Relaxed structures from a DFT study of interstitial H at the Lomer edge dislocation in Si (Fd-3m)

They can include metastable forms and reference structures, such as a clean host or a free molecule. Learned potentials proposed many of the starting structures, and made any amorphous part.

The defect in the dipole's cell (HSi560, charge +1), relaxed in r2SCAN:
561
Lattice="19.118 -19.3038 -1.9265 19.1181 19.3038 1.9234 0 0 15.3992" pbc="T T T"
Si 19.2 -17.248 -0.001
Si 21.216 -15.869 -0.002
Si 17.394 -15.838 -0.001
Si 15.89 -11.68 -0.001
Si 19.622 -11.743 -0.002
Si 23.456 -11.745 -0.002
Si 12.124 -11.555 -0.001
Si 21.544 -10.35 -0.002
Si 25.437 -10.389 -0.002
Si 10.192 -10.291 -0.001
Si 14.047 -10.292 -0.001
Si 17.778 -10.32 -0.001
Si 8.273 -6.473 -0.001
Si 12.111 -6.472 -0.001
Si 15.816 -6.312 -0.001
Si 27.014 -6.285 -0.002
Si 19.506 -6.201 -0.002
Si 23.333 -6.19 -0.002
Si 31.36 -6.042 -0.002
Si 10.192 -5.237 -0.001
H 28.284 -5.233 -0.002
Si 6.493 -5.022 -0.001
Si 13.892 -5.022 -0.001
Si 17.563 -4.814 -0.002
Si 21.358 -4.803 -0.002
Si 25.188 -4.726 -0.003
Si 33.395 -4.721 -0.002
Si 29.651 -4.318 -0.003
Si 9.004 -1.245 -0.001
Si 11.385 -1.245 -0.001
Si 5.413 -0.766 0
Si 14.974 -0.764 -0.002
Si 1.545 -0.708 0
Si 18.845 -0.709 -0.001
Si 22.719 -0.664 -0.002
Si 35.912 -0.661 -0.003
Si 26.661 -0.527 -0.002
Si 31.981 -0.519 -0.003
Si 18.856 -18.59 1.925
Si 17.578 -14.484 1.924
Si 21.39 -14.5 1.924
Si 19.53 -13.108 1.924
Si 23.391 -13.143 1.925
Si 15.825 -12.991 1.924
Si 10.192 -9.011 1.924
Si 14.045 -9.01 1.924
Si 17.774 -8.986 1.924
Si 21.533 -8.964 1.926
Si 25.405 -8.974 1.937
Si 29.318 -8.938 1.918
Si 8.261 -7.746 1.925
Si 12.122 -7.746 1.924
Si 15.887 -7.622 1.924
Si 19.615 -7.563 1.925
Si 23.447 -7.577 1.932
Si 10.194 -3.992 1.924
Si 6.585 -3.722 1.925
Si 13.803 -3.722 1.924
Si 17.383 -3.459 1.924
Si 21.207 -3.435 1.926
Si 25.157 -3.338 1.936
Si 33.488 -3.334 1.931
Si 8.506 -2.477 1.924
Si 11.882 -2.477 1.924
Si 4.99 -2.098 1.925
Si 15.398 -2.097 1.924
Si 19.191 -2.051 1.924
Si 23.047 -2.016 1.923
Si 35.587 -2.011 1.925
Si 27.049 -1.878 1.918
Si 31.618 -1.855 1.937
Si 7.94 1.894 1.924
Si 12.448 1.894 1.924
Si 3.939 2.02 1.925
Si 16.45 2.022 1.924
Si 20.307 2.056 1.924
Si 24.103 2.104 1.925
Si 34.527 2.109 1.924
Si 27.624 2.482 1.924
Si 31.003 2.485 1.924
Si 10.194 3.108 1.924
Si 6.044 3.34 1.924
Si 14.343 3.342 1.924
Si 18.289 3.438 1.924
Si 22.115 3.463 1.924
Si 25.701 3.725 1.923
Si 32.926 3.728 1.923
Si 29.313 3.997 1.923
Si 8.253 7.473 1.924
Si 12.134 7.478 1.924
Si 16.039 7.57 1.924
Si 19.88 7.563 1.924
Si 23.613 7.624 1.923
Si 27.379 7.748 1.923
Si 10.192 8.914 1.924
Si 14.057 8.935 1.924
Si 17.956 8.957 1.924
Si 21.724 8.985 1.923
Si 25.456 9.011 1.923
Si 23.685 12.993 1.923
Si 16.143 13.133 1.924
Si 19.988 13.107 1.924
Si 18.132 14.502 1.924
Si 21.936 14.489 1.923
Si 27.341 -7.549 1.982
Si 29.357 -3.024 1.982
Si 19.2 -17.248 3.85
Si 21.216 -15.868 3.849
Si 15.89 -11.68 3.849
Si 19.622 -11.742 3.849
Si 12.124 -11.555 3.849
Si 10.192 -10.291 3.849
Si 14.047 -10.292 3.849
Si 17.778 -10.32 3.85
Si 8.273 -6.472 3.849
Si 12.113 -6.471 3.849
Si 15.822 -6.31 3.849
Si 19.523 -6.195 3.849
Si 10.193 -5.237 3.849
Si 6.491 -5.023 3.849
Si 13.895 -5.022 3.849
Si 17.573 -4.815 3.849
Si 21.386 -4.806 3.85
Si 29.325 -4.57 3.849
Si 9.003 -1.245 3.849
Si 11.384 -1.245 3.849
Si 14.974 -0.764 3.849
Si 18.845 -0.708 3.849
Si 7.547 0.544 3.849
Si 12.84 0.545 3.849
Si 16.781 0.669 3.849
Si 20.653 0.712 3.848
Si 24.524 0.769 3.848
Si 28.124 1.246 3.846
Si 30.506 1.251 3.848
Si 10.194 4.569 3.849
Si 6.167 4.737 3.85
Si 14.219 4.739 3.849
Si 18.112 4.809 3.849
Si 21.928 4.818 3.849
Si 25.608 5.025 3.848
Si 33.015 5.027 3.848
Si 29.312 5.241 3.849
Si 16.109 6.168 3.849
Si 19.975 6.197 3.849
Si 23.68 6.312 3.848
Si 27.39 6.474 3.848
Si 31.232 6.475 3.848
Si 17.959 10.346 3.85
Si 21.725 10.32 3.848
Si 25.456 10.294 3.848
Si 14.061 10.37 3.848
Si 19.882 11.742 3.849
Si 23.614 11.682 3.848
Si 22.123 15.844 3.849
Si 20.317 17.253 3.849
Si 17.394 -15.838 3.85
Si 23.455 -11.746 3.853
Si 21.543 -10.351 3.852
Si 25.435 -10.392 3.865
Si 23.386 -6.168 3.851
Si 27.344 -6.023 3.852
Si 31.285 -6.029 3.854
Si 25.277 -4.74 3.854
Si 33.348 -4.736 3.851
Si 5.413 -0.766 3.85
Si 1.545 -0.709 3.851
Si 22.718 -0.665 3.85
Si 35.913 -0.661 3.851
Si 26.66 -0.538 3.853
Si 31.985 -0.518 3.867
Si 3.607 0.668 3.85
Si 34.113 0.78 3.853
Si 8.23 6.029 3.851
Si 12.156 6.032 3.85
Si 16.043 11.735 3.851
Si 12.133 11.826 3.861
Si 18.303 15.87 3.851
Si 18.852 -18.593 5.773
Si 17.579 -14.482 5.774
Si 21.391 -14.5 5.775
Si 19.53 -13.107 5.774
Si 23.391 -13.143 5.778
Si 15.824 -12.991 5.774
Si 10.193 -9.011 5.774
Si 14.047 -9.009 5.774
Si 17.779 -8.984 5.774
Si 21.545 -8.957 5.773
Si 25.445 -8.934 5.773
Si 29.314 -8.925 5.773
Si 8.261 -7.746 5.774
Si 12.124 -7.746 5.774
Si 15.891 -7.622 5.774
Si 19.623 -7.562 5.774
Si 23.464 -7.571 5.775
Si 27.377 -7.484 5.774
Si 10.193 -3.992 5.774
Si 6.584 -3.722 5.774
Si 13.803 -3.722 5.774
Si 17.385 -3.459 5.773
Si 21.21 -3.435 5.774
Si 25.158 -3.338 5.776
Si 33.47 -3.337 5.775
Si 29.313 -3.102 5.775
Si 8.505 -2.477 5.774
Si 11.882 -2.478 5.774
Si 4.988 -2.099 5.775
Si 15.399 -2.097 5.773
Si 19.193 -2.052 5.774
Si 23.05 -2.019 5.774
Si 35.576 -2.017 5.773
Si 27.054 -1.893 5.773
Si 31.576 -1.89 5.774
Si 7.94 1.894 5.774
Si 12.448 1.894 5.774
Si 3.939 2.021 5.775
Si 16.449 2.022 5.774
Si 20.307 2.056 5.773
Si 24.103 2.101 5.774
Si 34.527 2.109 5.777
Si 27.624 2.479 5.772
Si 31.002 2.482 5.774
Si 10.194 3.108 5.775
Si 6.044 3.34 5.775
Si 14.342 3.342 5.774
Si 18.289 3.438 5.774
Si 22.115 3.462 5.774
Si 25.701 3.723 5.772
Si 32.924 3.726 5.773
Si 29.311 3.995 5.773
Si 8.256 7.478 5.775
Si 12.133 7.481 5.774
Si 16.039 7.571 5.774
Si 19.88 7.563 5.774
Si 23.613 7.623 5.773
Si 27.379 7.748 5.773
Si 10.195 8.923 5.778
Si 14.058 8.935 5.775
Si 17.957 8.956 5.775
Si 21.724 8.985 5.773
Si 25.456 9.011 5.773
Si 23.682 12.994 5.773
Si 16.119 13.137 5.776
Si 19.98 13.109 5.774
Si 18.119 14.499 5.775
Si 21.931 14.488 5.773
Si 19.199 -17.249 7.697
Si 21.215 -15.871 7.697
Si 17.394 -15.838 7.696
Si 15.891 -11.679 7.698
Si 19.625 -11.74 7.698
Si 23.466 -11.734 7.697
Si 12.124 -11.555 7.698
Si 25.448 -10.37 7.697
Si 10.193 -10.29 7.699
Si 14.048 -10.292 7.698
Si 17.781 -10.319 7.698
Si 21.548 -10.347 7.697
Si 8.273 -6.472 7.699
Si 12.113 -6.471 7.698
Si 15.823 -6.31 7.698
Si 19.526 -6.194 7.698
Si 23.391 -6.166 7.697
Si 27.349 -6.03 7.697
Si 31.278 -6.03 7.697
Si 10.193 -5.237 7.699
Si 6.491 -5.023 7.699
Si 13.896 -5.022 7.699
Si 17.574 -4.815 7.698
Si 21.389 -4.807 7.698
Si 25.284 -4.74 7.697
Si 33.342 -4.738 7.697
Si 29.314 -4.57 7.697
Si 9.003 -1.245 7.699
Si 11.384 -1.245 7.699
Si 5.412 -0.766 7.699
Si 14.974 -0.764 7.698
Si 1.543 -0.709 7.699
Si 18.846 -0.709 7.698
Si 22.718 -0.665 7.698
Si 35.908 -0.664 7.697
Si 26.662 -0.541 7.697
Si 31.965 -0.538 7.697
Si 7.546 0.544 7.699
Si 12.841 0.545 7.699
Si 3.606 0.667 7.7
Si 16.782 0.669 7.698
Si 20.654 0.712 7.698
Si 24.527 0.767 7.698
Si 34.102 0.77 7.696
Si 28.122 1.246 7.697
Si 30.504 1.247 7.698
Si 10.195 4.57 7.699
Si 6.169 4.739 7.699
Si 14.219 4.74 7.699
Si 18.112 4.809 7.698
Si 21.928 4.818 7.698
Si 25.608 5.023 7.698
Si 33.014 5.027 7.697
Si 29.31 5.24 7.697
Si 8.232 6.032 7.701
Si 12.156 6.034 7.7
Si 16.109 6.168 7.699
Si 19.976 6.196 7.699
Si 23.68 6.311 7.698
Si 27.39 6.474 7.698
Si 31.231 6.474 7.697
Si 17.959 10.347 7.699
Si 21.725 10.32 7.698
Si 25.457 10.294 7.698
Si 14.061 10.371 7.7
Si 16.041 11.735 7.7
Si 19.881 11.742 7.699
Si 23.614 11.682 7.698
Si 12.134 11.821 7.702
Si 22.12 15.844 7.698
Si 18.296 15.869 7.699
Si 20.312 17.252 7.698
Si 18.855 -18.591 9.622
Si 17.578 -14.484 9.621
Si 21.391 -14.5 9.62
Si 19.529 -13.108 9.621
Si 23.391 -13.144 9.617
Si 15.825 -12.991 9.622
Si 10.193 -9.011 9.624
Si 14.047 -9.009 9.623
Si 17.779 -8.984 9.623
Si 21.545 -8.957 9.621
Si 25.445 -8.934 9.621
Si 29.314 -8.925 9.622
Si 8.261 -7.746 9.624
Si 12.124 -7.746 9.623
Si 15.89 -7.622 9.623
Si 19.623 -7.562 9.622
Si 23.464 -7.571 9.62
Si 27.377 -7.484 9.62
Si 10.193 -3.992 9.624
Si 6.584 -3.722 9.624
Si 13.803 -3.722 9.623
Si 17.385 -3.459 9.622
Si 21.21 -3.435 9.621
Si 25.158 -3.338 9.618
Si 33.47 -3.337 9.62
Si 29.313 -3.102 9.62
Si 8.505 -2.477 9.623
Si 11.882 -2.478 9.624
Si 4.988 -2.099 9.624
Si 15.399 -2.097 9.623
Si 19.193 -2.052 9.623
Si 23.05 -2.019 9.622
Si 35.576 -2.017 9.621
Si 27.054 -1.893 9.621
Si 31.576 -1.89 9.62
Si 7.94 1.894 9.624
Si 12.449 1.895 9.623
Si 3.939 2.02 9.624
Si 16.449 2.022 9.623
Si 20.306 2.056 9.622
Si 24.103 2.101 9.622
Si 34.527 2.109 9.616
Si 27.623 2.478 9.622
Si 31.002 2.482 9.621
Si 10.194 3.108 9.624
Si 6.045 3.34 9.623
Si 14.342 3.343 9.624
Si 18.289 3.438 9.623
Si 22.115 3.462 9.623
Si 25.701 3.723 9.623
Si 32.924 3.726 9.621
Si 29.311 3.994 9.622
Si 8.257 7.483 9.624
Si 12.132 7.484 9.624
Si 16.039 7.571 9.624
Si 19.88 7.563 9.623
Si 23.613 7.623 9.622
Si 27.379 7.748 9.622
Si 10.194 8.926 9.624
Si 14.058 8.935 9.624
Si 17.957 8.957 9.624
Si 21.724 8.985 9.623
Si 25.456 9.011 9.623
Si 23.682 12.994 9.623
Si 16.115 13.138 9.624
Si 19.979 13.109 9.623
Si 18.116 14.498 9.623
Si 21.93 14.488 9.623
Si 19.2 -17.248 11.547
Si 21.216 -15.868 11.546
Si 17.394 -15.838 11.547
Si 15.89 -11.68 11.547
Si 19.621 -11.743 11.546
Si 23.455 -11.746 11.541
Si 12.124 -11.555 11.548
Si 21.543 -10.351 11.543
Si 25.435 -10.392 11.529
Si 10.192 -10.291 11.548
Si 14.047 -10.293 11.548
Si 17.778 -10.32 11.547
Si 8.273 -6.472 11.549
Si 12.113 -6.472 11.548
Si 15.822 -6.31 11.548
Si 19.523 -6.195 11.546
Si 23.386 -6.168 11.543
Si 27.344 -6.023 11.543
Si 31.285 -6.029 11.54
Si 10.193 -5.237 11.549
Si 6.491 -5.023 11.549
Si 13.895 -5.022 11.548
Si 17.573 -4.815 11.547
Si 21.386 -4.806 11.546
Si 25.277 -4.74 11.54
Si 33.348 -4.736 11.543
Si 29.325 -4.57 11.545
Si 9.004 -1.245 11.548
Si 11.384 -1.245 11.549
Si 5.414 -0.766 11.549
Si 14.974 -0.764 11.547
Si 1.545 -0.709 11.548
Si 18.845 -0.708 11.547
Si 22.718 -0.665 11.545
Si 35.913 -0.661 11.542
Si 26.66 -0.538 11.542
Si 31.985 -0.518 11.527
Si 7.547 0.544 11.548
Si 12.84 0.545 11.548
Si 3.607 0.667 11.549
Si 16.781 0.669 11.547
Si 20.653 0.713 11.547
Si 24.524 0.769 11.547
Si 34.113 0.78 11.54
Si 28.124 1.246 11.547
Si 30.506 1.251 11.547
Si 10.195 4.57 11.548
Si 6.169 4.738 11.548
Si 14.219 4.74 11.549
Si 18.112 4.809 11.548
Si 21.928 4.818 11.547
Si 25.608 5.025 11.547
Si 33.015 5.027 11.546
Si 29.312 5.241 11.546
Si 8.232 6.032 11.547
Si 12.156 6.034 11.547
Si 16.109 6.168 11.549
Si 19.975 6.196 11.548
Si 23.68 6.311 11.547
Si 27.39 6.474 11.547
Si 31.232 6.475 11.546
Si 17.959 10.347 11.548
Si 21.725 10.32 11.547
Si 25.457 10.294 11.547
Si 14.061 10.371 11.548
Si 16.041 11.735 11.548
Si 19.881 11.742 11.548
Si 23.614 11.682 11.547
Si 12.134 11.821 11.545
Si 22.12 15.843 11.548
Si 18.296 15.869 11.547
Si 20.312 17.251 11.547
Si 27.341 -7.549 13.412
Si 29.357 -3.024 13.413
Si 18.856 -18.59 13.473
Si 17.578 -14.484 13.472
Si 21.39 -14.5 13.472
Si 19.53 -13.108 13.472
Si 23.391 -13.144 13.47
Si 15.825 -12.991 13.473
Si 10.192 -9.011 13.473
Si 14.045 -9.01 13.473
Si 17.774 -8.986 13.472
Si 21.533 -8.964 13.469
Si 25.405 -8.975 13.457
Si 29.317 -8.938 13.476
Si 8.261 -7.746 13.474
Si 12.122 -7.746 13.473
Si 15.887 -7.622 13.472
Si 19.615 -7.563 13.47
Si 23.447 -7.578 13.463
Si 10.194 -3.992 13.473
Si 6.585 -3.722 13.474
Si 13.803 -3.722 13.473
Si 17.383 -3.459 13.471
Si 21.207 -3.435 13.469
Si 25.157 -3.338 13.458
Si 33.487 -3.334 13.464
Si 8.506 -2.477 13.473
Si 11.882 -2.477 13.473
Si 4.99 -2.098 13.474
Si 15.398 -2.097 13.472
Si 19.191 -2.051 13.472
Si 23.047 -2.016 13.472
Si 35.587 -2.012 13.469
Si 27.049 -1.878 13.476
Si 31.618 -1.855 13.457
Si 7.94 1.894 13.473
Si 12.448 1.894 13.473
Si 3.939 2.02 13.473
Si 16.45 2.022 13.473
Si 20.307 2.056 13.472
Si 24.103 2.103 13.471
Si 34.527 2.109 13.469
Si 27.624 2.482 13.47
Si 31.003 2.485 13.471
Si 10.194 3.108 13.473
Si 6.044 3.34 13.472
Si 14.343 3.342 13.473
Si 18.289 3.438 13.473
Si 22.115 3.463 13.473
Si 25.701 3.725 13.472
Si 32.925 3.727 13.471
Si 29.313 3.997 13.471
Si 8.256 7.478 13.473
Si 12.133 7.481 13.473
Si 16.039 7.571 13.474
Si 19.88 7.563 13.473
Si 23.613 7.623 13.472
Si 27.379 7.748 13.472
Si 10.195 8.923 13.469
Si 14.058 8.935 13.472
Si 17.957 8.956 13.473
Si 21.724 8.985 13.472
Si 25.456 9.011 13.472
Si 23.682 12.994 13.472
Si 16.119 13.137 13.472
Si 19.98 13.108 13.473
Si 18.119 14.499 13.472
Si 21.931 14.488 13.473
Si 7.547 0.544 15.398
Si 12.841 0.545 15.398
Si 3.607 0.668 15.399
Si 16.781 0.669 15.398
Si 20.653 0.713 15.397
Si 24.522 0.773 15.398
Si 34.112 0.78 15.396
Si 28.125 1.253 15.396
Si 30.506 1.255 15.397
Si 10.194 4.569 15.398
Si 6.167 4.737 15.398
Si 14.219 4.739 15.398
Si 18.112 4.809 15.398
Si 21.928 4.818 15.398
Si 25.608 5.025 15.397
Si 33.015 5.027 15.397
Si 29.311 5.241 15.397
Si 8.23 6.029 15.397
Si 12.156 6.032 15.397
Si 16.109 6.168 15.398
Si 19.975 6.197 15.398
Si 23.68 6.312 15.397
Si 27.391 6.474 15.397
Si 31.232 6.475 15.396
Si 17.959 10.346 15.398
Si 21.725 10.32 15.397
Si 25.456 10.294 15.397
Si 14.061 10.37 15.399
Si 16.043 11.735 15.396
Si 19.882 11.742 15.397
Si 23.614 11.682 15.397
Si 12.133 11.826 15.387
Si 22.123 15.844 15.397
Si 18.303 15.87 15.396
Si 20.317 17.253 15.397
